Relaxed structures: P63/mmc Tl(0001) on Fm-3m Cu(111)

7 cells of Tl(0001) on 13 of Cu(111), with [5-1-40] along [3-41]; the film is strained by −1.7% and −1.7% in the plane and +2.1% along its normal. The learned potential PET-MAD placed the film on the substrate, for up to three pairs of terminations. DFT then relaxed up to 6 Å on each side of the interface, with the rest of the substrate held and the rest of the film rigid, and the same atoms of each slab alone.

The interface (Cu78Tl35), relaxed in r2SCAN+rVV10:
113
Lattice="-2.5239 8.7432 0 -6.3098 -6.5574 0 0 0 38.4" pbc="T T F"
Cu -6.309 -3.648 7.207
Cu -3.785 -3.648 7.207
Cu -7.571 -1.462 7.207
Cu -5.047 -1.462 7.207
Cu -2.523 -1.462 7.207
Cu -6.309 0.724 7.207
Cu -3.785 0.724 7.207
Cu -1.261 0.724 7.207
Cu -7.571 2.909 7.207
Cu -5.047 2.909 7.207
Cu -2.523 2.909 7.207
Cu -3.785 5.095 7.207
Cu -2.523 7.281 7.207
Cu -6.31 -5.106 9.234
Cu -5.048 -2.92 9.234
Cu -6.31 -0.734 9.234
Cu -3.786 -0.734 9.234
Cu -1.262 -0.734 9.234
Cu -7.572 1.452 9.234
Cu -5.048 1.452 9.234
Cu -2.524 1.452 9.234
Cu -6.31 3.638 9.234
Cu -3.786 3.638 9.234
Cu -1.262 3.638 9.234
Cu -5.048 5.823 9.234
Cu -2.524 5.823 9.234
Cu -5.043 -4.369 11.267
Cu -6.305 -2.184 11.267
Cu -3.781 -2.184 11.267
Cu -7.567 0.002 11.267
Cu -5.043 0.002 11.267
Cu -2.519 0.002 11.267
Cu -8.829 2.188 11.267
Cu -6.305 2.188 11.267
Cu -3.781 2.188 11.267
Cu -1.257 2.188 11.267
Cu -5.043 4.374 11.267
Cu -2.519 4.374 11.267
Cu -3.781 6.559 11.267
Cu -6.309 -3.631 13.314
Cu -3.787 -3.633 13.317
Cu -7.573 -1.445 13.313
Cu -5.053 -1.449 13.323
Cu -2.53 -1.444 13.313
Cu -6.31 0.74 13.321
Cu -3.786 0.738 13.323
Cu -1.267 0.74 13.316
Cu -7.576 2.923 13.313
Cu -5.053 2.921 13.316
Cu -2.527 2.924 13.316
Cu -3.788 5.108 13.319
Cu -2.526 7.295 13.316
Cu -6.314 -5.083 15.348
Cu -5.051 -2.897 15.378
Cu -6.32 -0.713 15.365
Cu -3.785 -0.716 15.37
Cu -1.273 -0.708 15.352
Cu -7.573 1.474 15.367
Cu -5.049 1.477 15.371
Cu -2.532 1.472 15.374
Cu -6.316 3.654 15.352
Cu -3.791 3.651 15.36
Cu -1.26 3.667 15.351
Cu -2.524 5.843 15.36
Cu -5.057 5.853 15.354
Cu -5.044 -4.374 17.393
Cu -6.311 -2.158 17.437
Cu -7.564 0.032 17.434
Cu -5.047 0.011 17.363
Cu -2.525 0.023 17.446
Cu -0.018 0.021 17.378
Cu -6.293 2.21 17.434
Cu -1.239 2.221 17.368
Cu -5.051 4.413 17.362
Cu -2.534 4.376 17.392
Cu -3.764 6.572 17.37
Cu -3.782 -2.169 17.454
Cu -3.78 2.198 17.453
Tl -7.808 1.996 19.841
Tl -4.738 3.528 19.847
Tl -1.66 5.144 19.839
Tl -5.141 -3.29 19.853
Tl -2.106 -1.77 19.853
Tl -1.9 1.636 19.868
Tl -4.927 0.124 19.96
Tl -6.954 -3.652 22.649
Tl -0.828 -0.536 22.649
Tl -3.528 4.778 22.649
Tl -3.888 -2.103 22.681
Tl -6.79 -0.224 22.695
Tl -3.7 1.348 22.721
Tl -6.594 3.214 22.661
Tl -5.799 -5.774 25.532
Tl -5.619 -2.339 25.532
Tl -2.554 -0.778 25.532
Tl -5.438 1.095 25.532
Tl -2.374 2.657 25.532
Tl -5.258 4.53 25.532
Tl -2.193 6.092 25.532
Tl -4.717 -4.114 28.355
Tl -4.537 -0.679 28.355
Tl -1.472 0.882 28.355
Tl -7.421 1.194 28.355
Tl -4.356 2.756 28.355
Tl -1.292 4.317 28.355
Tl -4.176 6.191 28.355
Tl -5.8 -5.779 31.209
Tl -5.62 -2.344 31.209
Tl -2.555 -0.783 31.209
Tl -5.439 1.091 31.209
Tl -2.374 2.652 31.209
Tl -5.259 4.526 31.209
Tl -2.194 6.087 31.209

The strained slab of P63/mmc Tl(0001) alone (Tl35), relaxed in r2SCAN+rVV10:
35
Lattice="-2.5239 8.7432 0 -6.3098 -6.5574 0 0 0 25.6" pbc="T T F"
Tl -5.065 -3.345 7.202
Tl -2 -1.783 7.202
Tl -4.885 0.09 7.202
Tl -1.82 1.652 7.202
Tl -7.769 1.964 7.202
Tl -4.704 3.525 7.202
Tl -1.639 5.086 7.202
Tl -7.037 -3.533 10.021
Tl -3.973 -1.972 10.021
Tl -0.908 -0.411 10.021
Tl -6.857 -0.098 10.021
Tl -3.792 1.463 10.021
Tl -6.677 3.336 10.021
Tl -3.612 4.898 10.021
Tl -5.099 -3.441 12.8
Tl -2.034 -1.879 12.8
Tl -4.919 -0.006 12.8
Tl -1.854 1.556 12.8
Tl -7.803 1.868 12.8
Tl -4.739 3.429 12.8
Tl -1.674 4.99 12.8
Tl -7.082 -3.342 15.623
Tl -4.017 -1.78 15.623
Tl -0.952 -0.219 15.623
Tl -6.902 0.093 15.623
Tl -3.837 1.654 15.623
Tl -6.721 3.528 15.623
Tl -3.656 5.089 15.623
Tl -5.1 -3.445 18.477
Tl -2.035 -1.884 18.477
Tl -4.92 -0.01 18.477
Tl -1.855 1.551 18.477
Tl -7.804 1.863 18.477
Tl -4.74 3.424 18.477
Tl -1.675 4.986 18.477
